Relaxed point defects in Pb2MgSe3 (Pnma)

Each is one defect in a periodic cell, named by the atoms that it adds and removes. Nearby atoms may have rearranged, and its site needn't be the most stable one. Unless it was free, the lattice is the bulk crystal's, which may come from another functional.

Mg in place of one Se atom (Mg13Pb24Se35, charge -4), relaxed in r2SCAN+rVV10:
72
Lattice="12.2466 0 0 0 12.665 0 0 0 12.883" pbc="T T T"
Pb 7.868 5.336 0.093
Pb 7.884 9.552 0.057
Pb 4.977 2.174 0.623
Se 1.537 5.302 0.72
Se 1.319 0.981 0.837
Se 1.446 9.462 0.761
Se 5.534 5.686 1.671
Se 5.464 9.807 1.67
Mg 6.026 12.37 1.79
Pb 0.084 3.241 2.246
Pb 0.131 7.358 2.25
Pb 0.019 11.512 2.262
Se 8.703 3.163 2.426
Se 8.582 11.788 2.422
Se 8.764 7.466 2.451
Mg 3.254 5.106 2.574
Mg 3.144 9.494 2.644
Mg 3.188 1.013 2.661
Pb 5.8 2.562 3.716
Mg 9.157 5.273 3.732
Mg 9.11 9.637 3.73
Mg 9.171 1.145 3.851
Se 2.615 7.31 3.874
Se 2.513 3.128 4.01
Se 2.49 11.577 3.959
Pb 6.289 7.43 4.283
Se 11.54 5.229 4.74
Se 11.488 9.463 4.71
Se 11.558 1.043 4.812
Pb 6.05 11.948 4.758
Se 7.724 5.428 5.777
Se 7.797 9.443 5.871
Se 7.935 0.888 6.064
Pb 1.842 5.302 6.243
Pb 1.731 9.421 6.23
Pb 1.873 0.995 6.345
Pb 9.972 7.427 6.527
Pb 10.369 3.206 6.576
Pb 10.173 11.624 6.615
Se 4.597 7.512 7.026
Se 4.663 3.289 7.188
Se 4.632 11.762 7.236
Se 0.646 7.364 7.985
Se 0.684 11.549 8.038
Se 0.712 3.179 8.054
Pb 6.047 5.414 8.475
Pb 5.995 9.535 8.62
Pb 6.027 1.214 8.694
Se 9.837 5.323 8.891
Se 9.89 1.042 8.986
Mg 2.97 7.44 8.98
Se 9.742 9.49 8.987
Mg 3.04 3.325 9.136
Mg 2.945 11.588 9.12
Mg 9.273 3.205 10.203
Mg 9.133 7.365 10.235
Se 3.456 1.114 10.257
Se 3.591 9.483 10.332
Mg 9.127 11.645 10.277
Se 3.596 5.438 10.394
Pb 0 5.338 10.728
Pb 12.151 9.425 10.736
Pb 12.216 0.997 10.817
Se 6.884 3.406 10.916
Se 6.752 11.626 11.133
Se 6.773 7.471 11.219
Se 10.928 3.221 12.124
Se 10.746 7.336 12.188
Se 10.809 11.487 12.172
Pb 3.603 12.083 12.631
Pb 7.881 1.289 12.701
Pb 4.029 7.298 12.679

Mg in place of one Se atom (Mg13Pb24Se35, charge +3, atomic moments summing to 0.3 μB), loosely relaxed in r2SCAN+rVV10:
72
Lattice="12.2466 0 0 0 12.665 0 0 0 12.883" pbc="T T T"
Pb 8.085 1.202 0.122
Pb 8.026 5.303 0.122
Pb 8.104 9.393 0.141
Se 1.444 5.284 0.789
Se 1.535 9.62 0.866
Se 5.48 1.114 1.703
Se 5.459 5.34 1.662
Se 5.574 9.435 1.726
Pb 0.099 7.382 2.291
Pb 0.182 3.192 2.396
Se 8.802 11.63 2.43
Se 8.691 3.203 2.458
Se 8.702 7.4 2.492
Pb 0.18 11.673 2.603
Mg 3.122 1.058 2.678
Mg 3.123 5.346 2.696
Mg 3.233 9.564 2.738
Mg 9.316 1.086 3.724
Mg 9.262 5.295 3.797
Mg 9.261 9.523 3.788
Se 2.636 3.184 3.979
Se 2.545 7.451 3.996
Se 2.68 11.666 4.075
Pb 6.287 3.246 4.201
Pb 6.336 11.584 4.161
Pb 6.308 7.389 4.336
Se 11.655 5.251 4.696
Se 11.636 9.582 4.744
Se 11.597 1.115 4.86
Se 7.609 1.1 5.638
Se 7.659 5.273 5.784
Se 7.644 9.505 5.764
Pb 1.944 1.159 6.336
Pb 2.041 5.296 6.332
Pb 1.912 9.468 6.339
Pb 10.408 11.646 6.545
Pb 10.339 3.236 6.583
Pb 10.261 7.351 6.575
Se 4.542 7.437 7.247
Se 4.64 11.675 7.177
Se 4.478 3.124 7.337
Se 0.677 3.267 8.04
Se 0.632 7.357 8.007
Se 0.643 11.64 8.09
Pb 6.279 1.087 8.288
Pb 5.976 9.566 8.614
Pb 5.833 5.293 8.739
Se 9.485 1.103 8.787
Se 9.556 9.483 8.835
Se 9.674 5.318 8.88
Mg 3.03 11.744 9.083
Mg 2.909 7.435 9.202
Mg 2.907 3.048 9.352
Mg 9.031 3.223 10.19
Mg 8.991 7.376 10.202
Mg 9.322 11.644 10.218
Pb 11.995 1.297 10.281
Pb 11.96 9.223 10.322
Se 3.45 5.29 10.511
Se 3.308 9.631 10.51
Pb 12.02 5.287 10.777
Se 2.851 0.879 10.925
Se 6.967 11.644 11.191
Se 6.703 3.16 11.257
Se 6.693 7.427 11.273
Mg 1.518 11.367 11.902
Se 11.178 11.671 11.993
Se 10.648 3.161 12.161
Se 10.626 7.421 12.166
Pb 4.179 7.407 12.808
Pb 4.27 3.316 12.852
Pb 4.714 11.58 12.856

Mg in place of one Se atom (Mg13Pb24Se35, charge -1, atomic moments summing to 0.4 μB), loosely relaxed in r2SCAN+rVV10:
72
Lattice="12.2466 0 0 0 12.665 0 0 0 12.883" pbc="T T T"
Pb 7.83 5.213 0.115
Pb 8.341 9.231 0.054
Se 1.454 5.384 0.707
Se 1.495 9.495 0.72
Se 1.263 1.077 0.775
Mg 6.286 11.719 1.086
Pb 5.361 1.798 1.294
Se 5.521 9.409 1.727
Se 5.539 5.523 1.821
Pb 0.139 7.43 2.241
Pb 0.021 11.549 2.199
Pb 0.07 3.337 2.254
Se 8.661 11.673 2.359
Se 8.749 3.232 2.466
Se 8.786 7.469 2.502
Mg 3.154 5.229 2.565
Mg 3.161 9.541 2.638
Mg 3.01 1.129 2.66
Mg 9.193 1.085 3.733
Mg 9.259 5.327 3.781
Mg 9.184 9.62 3.775
Se 2.583 7.392 3.933
Se 2.517 11.642 3.939
Se 2.485 3.229 4
Pb 6.25 7.431 4.166
Pb 6.244 3.241 4.269
Pb 6.112 11.727 4.6
Se 11.531 1.066 4.782
Se 11.586 5.293 4.821
Se 11.521 9.555 4.831
Se 7.661 5.338 5.741
Se 7.655 1.154 5.768
Se 7.648 9.653 5.779
Pb 1.862 9.498 6.228
Pb 1.808 1.067 6.312
Pb 1.923 5.314 6.281
Pb 10.346 3.202 6.56
Pb 10.279 7.424 6.559
Pb 10.267 11.608 6.611
Se 4.613 7.492 7.098
Se 4.611 3.197 7.203
Se 4.616 11.683 7.192
Se 0.65 7.422 7.95
Se 0.647 11.616 8.043
Se 0.674 3.201 8.077
Pb 5.92 5.359 8.621
Pb 6.002 1.148 8.718
Pb 5.947 9.53 8.687
Se 9.784 5.309 8.839
Se 9.681 1.051 8.939
Se 9.698 9.505 8.911
Mg 2.96 7.447 9.04
Mg 2.941 11.631 9.116
Mg 2.986 3.263 9.188
Mg 9.138 3.237 10.175
Mg 9.125 7.352 10.151
Mg 9.094 11.61 10.272
Se 3.525 1.092 10.369
Se 3.52 5.4 10.411
Se 3.537 9.518 10.394
Pb 12.095 1.064 10.675
Pb 12.185 5.327 10.673
Pb 12.148 9.462 10.665
Se 6.77 3.298 11.065
Se 6.807 7.418 11.226
Se 6.801 11.535 11.341
Se 10.833 3.269 12.087
Se 10.826 11.511 12.119
Se 10.696 7.412 12.161
Pb 8.082 1.273 12.711
Pb 4.206 7.369 12.72
Pb 3.427 12.09 12.695

Pb in place of one Se atom (Mg12Pb25Se35, charge -2), loosely relaxed in r2SCAN+rVV10:
72
Lattice="12.2466 0 0 0 12.665 0 0 0 12.883" pbc="T T T"
Pb 7.995 1.048 0.064
Pb 7.966 5.226 0.113
Pb 7.95 9.566 0.108
Pb 1.569 1.089 0.391
Se 1.562 5.378 0.701
Se 1.526 9.441 0.719
Se 5.524 1.057 1.645
Se 5.448 5.282 1.688
Se 5.439 9.481 1.692
Pb 0.178 3.164 2.148
Pb 0.147 7.385 2.158
Pb 0.179 11.653 2.16
Se 8.732 3.185 2.465
Se 8.743 7.385 2.474
Se 8.735 11.588 2.463
Mg 3.149 1.056 2.703
Mg 3.12 5.278 2.704
Mg 3.11 9.491 2.701
Mg 9.269 1.056 3.743
Mg 9.326 5.278 3.776
Mg 9.317 9.491 3.776
Se 2.559 3.179 4.029
Se 2.548 7.384 4.017
Se 2.567 11.602 4.03
Pb 6.296 3.173 4.202
Pb 6.32 7.365 4.212
Pb 6.298 11.566 4.203
Se 11.574 1.06 4.835
Se 11.599 5.302 4.928
Se 11.596 9.482 4.903
Se 7.606 1.037 5.655
Se 7.671 5.243 5.718
Se 7.665 9.498 5.717
Pb 1.875 1.048 6.325
Pb 1.907 5.247 6.344
Pb 1.907 9.51 6.322
Pb 10.329 3.181 6.589
Pb 10.351 7.394 6.614
Pb 10.324 11.605 6.579
Se 4.633 3.199 7.154
Se 4.655 7.408 7.16
Se 4.63 11.601 7.15
Se 0.672 3.151 8.096
Se 0.659 7.39 8.113
Se 0.668 11.609 8.08
Pb 6.021 1.069 8.595
Pb 5.972 5.29 8.647
Pb 5.973 9.522 8.653
Se 9.484 1.049 8.806
Se 9.711 5.284 8.92
Se 9.693 9.486 8.917
Mg 3.013 3.163 9.114
Mg 2.997 7.391 9.087
Mg 3.008 11.603 9.108
Mg 9.096 3.155 10.18
Mg 9.108 7.385 10.231
Mg 9.084 11.615 10.184
Se 3.64 1.048 10.382
Se 3.549 5.288 10.401
Se 3.538 9.489 10.411
Pb 12.099 1.033 10.67
Pb 12.112 5.268 10.731
Pb 12.104 9.487 10.718
Se 6.789 3.158 11.231
Se 6.777 7.387 11.245
Se 6.777 11.629 11.233
Se 10.695 3.175 12.136
Se 10.677 11.551 12.142
Se 10.733 7.369 12.179
Pb 4.083 3.059 12.825
Pb 4.196 7.381 12.779
Pb 4.035 11.73 12.834

Pb in place of one Se atom (Mg12Pb25Se35, charge -1, atomic moments summing to 0.5 μB), loosely relaxed in r2SCAN+rVV10:
72
Lattice="12.2466 0 0 0 12.665 0 0 0 12.883" pbc="T T T"
Pb 7.977 1.049 0.092
Pb 8.018 5.247 0.123
Pb 8.005 9.545 0.114
Pb 1.526 1.082 0.248
Se 1.567 5.38 0.724
Se 1.532 9.426 0.744
Se 5.454 1.054 1.644
Se 5.47 5.297 1.678
Se 5.459 9.475 1.683
Pb 0.277 3.195 2.164
Pb 0.137 7.381 2.195
Pb 0.272 11.614 2.178
Se 8.72 3.174 2.454
Se 8.734 7.387 2.481
Se 8.731 11.594 2.45
Mg 3.093 1.058 2.675
Mg 3.15 5.309 2.719
Mg 3.135 9.466 2.719
Mg 9.284 1.054 3.739
Mg 9.304 5.269 3.773
Mg 9.304 9.501 3.776
Se 2.593 3.188 4.022
Se 2.536 7.385 4.045
Se 2.597 11.599 4.027
Pb 6.3 3.153 4.21
Pb 6.307 11.582 4.21
Pb 6.332 7.365 4.259
Se 11.588 1.064 4.837
Se 11.601 5.276 4.883
Se 11.606 9.506 4.866
Se 7.617 1.036 5.663
Se 7.666 5.235 5.728
Se 7.664 9.497 5.726
Pb 1.878 1.05 6.334
Pb 1.905 5.254 6.346
Pb 1.908 9.502 6.329
Pb 10.321 3.179 6.574
Pb 10.368 7.399 6.593
Pb 10.33 11.615 6.562
Se 4.614 3.192 7.169
Se 4.637 7.406 7.163
Se 4.613 11.605 7.167
Se 0.657 3.155 8.092
Se 0.658 7.391 8.105
Se 0.657 11.607 8.086
Pb 5.986 1.068 8.625
Pb 5.962 5.288 8.638
Pb 5.962 9.52 8.648
Se 9.421 1.05 8.811
Se 9.707 5.282 8.913
Se 9.697 9.484 8.91
Mg 2.995 3.156 9.132
Mg 2.992 7.387 9.099
Mg 2.995 11.613 9.131
Mg 9.075 3.171 10.189
Mg 9.116 7.384 10.222
Mg 9.065 11.598 10.188
Se 3.591 1.052 10.438
Se 3.543 5.285 10.416
Se 3.528 9.487 10.424
Pb 12.002 1.038 10.501
Pb 12.089 5.256 10.733
Pb 12.083 9.493 10.721
Se 6.768 3.175 11.25
Se 6.79 7.389 11.249
Se 6.759 11.609 11.251
Se 10.686 3.151 12.138
Se 10.681 11.588 12.132
Se 10.725 7.368 12.19
Pb 4.169 3.197 12.822
Pb 4.234 7.389 12.759
Pb 4.14 11.604 12.832

Pb in place of one Mg atom (Mg11Pb25Se36, charge +2), relaxed in r2SCAN+rVV10:
72
Lattice="12.2466 0 0 0 12.665 0 0 0 12.883" pbc="T T T"
Pb 8.297 1.063 0.056
Pb 8.032 5.297 0.138
Pb 8.026 9.493 0.132
Se 1.358 1.102 0.68
Se 1.49 5.28 0.716
Se 1.488 9.544 0.697
Se 5.473 5.26 1.641
Se 5.463 9.505 1.643
Se 5.546 1.038 1.74
Pb 12.199 3.285 2.14
Pb 12.174 11.535 2.068
Pb 0.137 7.406 2.178
Se 8.702 3.163 2.48
Se 8.708 7.393 2.464
Se 8.697 11.615 2.481
Mg 3.136 5.293 2.645
Mg 3.121 9.485 2.64
Pb 3.096 1.044 2.651
Mg 9.252 1.057 3.797
Mg 9.267 5.293 3.78
Mg 9.28 9.493 3.78
Se 2.451 3.218 4.033
Se 2.566 7.391 3.974
Se 2.382 11.555 4.015
Pb 6.291 3.17 4.334
Pb 6.295 7.381 4.258
Pb 6.299 11.583 4.34
Se 11.588 1.066 4.815
Se 11.611 5.288 4.797
Se 11.624 9.502 4.804
Se 7.639 1.046 5.76
Se 7.662 5.29 5.752
Se 7.67 9.461 5.752
Pb 1.814 1.04 6.41
Pb 1.882 5.337 6.37
Pb 1.911 9.397 6.375
Pb 10.35 3.184 6.531
Pb 10.368 11.606 6.533
Pb 10.318 7.403 6.571
Se 4.601 3.195 7.145
Se 4.599 11.608 7.14
Se 4.589 7.404 7.177
Se 0.646 3.179 8.085
Se 0.684 7.372 8.117
Se 0.653 11.569 8.087
Pb 5.937 1.068 8.618
Pb 5.982 5.285 8.596
Pb 5.979 9.517 8.606
Se 9.679 1.049 8.863
Se 9.736 5.295 8.894
Se 9.723 9.465 8.89
Mg 2.986 3.162 9.106
Mg 2.991 11.606 9.107
Mg 3.021 7.379 9.18
Mg 9.128 3.188 10.149
Mg 9.106 11.578 10.137
Mg 9.117 7.38 10.211
Se 3.507 1.054 10.42
Se 3.561 9.52 10.449
Pb 12.092 1.032 10.497
Se 3.564 5.242 10.453
Pb 12.11 9.47 10.729
Pb 12.123 5.275 10.751
Se 6.845 3.131 11.272
Se 6.792 7.391 11.26
Se 6.83 11.653 11.267
Se 10.728 3.086 12.144
Se 10.708 11.637 12.13
Se 10.724 7.369 12.186
Pb 4.33 3.238 12.665
Pb 4.325 11.518 12.662
Pb 4.293 7.377 12.776

Pb in place of one Mg atom (Mg11Pb25Se36, charge +1, atomic moments summing to 0.7 μB), relaxed in r2SCAN+rVV10:
72
Lattice="12.2466 0 0 0 12.665 0 0 0 12.883" pbc="T T T"
Pb 8.187 1.055 0.041
Pb 8.028 5.291 0.133
Pb 8.027 9.484 0.131
Se 1.47 1.084 0.734
Se 1.496 5.306 0.702
Se 1.502 9.517 0.689
Se 5.669 1.045 1.521
Se 5.463 5.256 1.641
Se 5.46 9.509 1.643
Pb 0.02 3.252 2.118
Pb 0.001 11.558 2.071
Pb 0.139 7.407 2.173
Se 8.726 3.171 2.472
Se 8.689 7.389 2.464
Se 8.725 11.602 2.473
Mg 3.126 5.312 2.649
Mg 3.121 9.467 2.646
Pb 3.223 1.048 2.834
Mg 9.264 1.054 3.779
Mg 9.263 5.294 3.783
Mg 9.271 9.483 3.785
Se 2.55 7.391 3.99
Se 2.363 3.35 4.09
Se 2.325 11.424 4.085
Pb 6.312 3.16 4.279
Pb 6.267 7.374 4.252
Pb 6.319 11.587 4.281
Se 11.588 1.061 4.821
Se 11.586 5.298 4.83
Se 11.59 9.48 4.841
Se 7.646 1.043 5.739
Se 7.623 5.26 5.727
Se 7.625 9.487 5.727
Pb 1.814 1.043 6.402
Pb 1.893 5.326 6.366
Pb 1.909 9.42 6.365
Pb 10.357 3.177 6.549
Pb 10.363 11.6 6.549
Pb 10.355 7.394 6.588
Se 4.595 3.189 7.139
Se 4.593 11.616 7.134
Se 4.591 7.403 7.16
Se 0.645 3.167 8.091
Se 0.647 11.594 8.09
Se 0.639 7.374 8.151
Pb 5.944 1.07 8.6
Pb 5.964 5.283 8.605
Pb 5.964 9.521 8.608
Se 9.691 1.051 8.888
Se 9.701 5.287 8.898
Se 9.702 9.479 8.894
Mg 2.986 3.17 9.106
Mg 2.997 7.381 9.142
Mg 2.987 11.602 9.105
Mg 9.141 3.178 10.174
Mg 9.106 7.386 10.204
Mg 9.131 11.591 10.163
Se 3.519 1.054 10.411
Se 3.55 5.263 10.436
Se 3.551 9.506 10.428
Pb 12.095 1.048 10.596
Pb 12.108 5.297 10.719
Pb 12.108 9.456 10.71
Se 6.826 3.165 11.227
Se 6.823 11.612 11.223
Se 6.785 7.389 11.26
Se 10.749 3.138 12.149
Se 10.739 11.603 12.139
Se 10.701 7.376 12.188
Pb 4.327 3.177 12.696
Pb 4.327 11.581 12.688
Pb 4.271 7.381 12.755
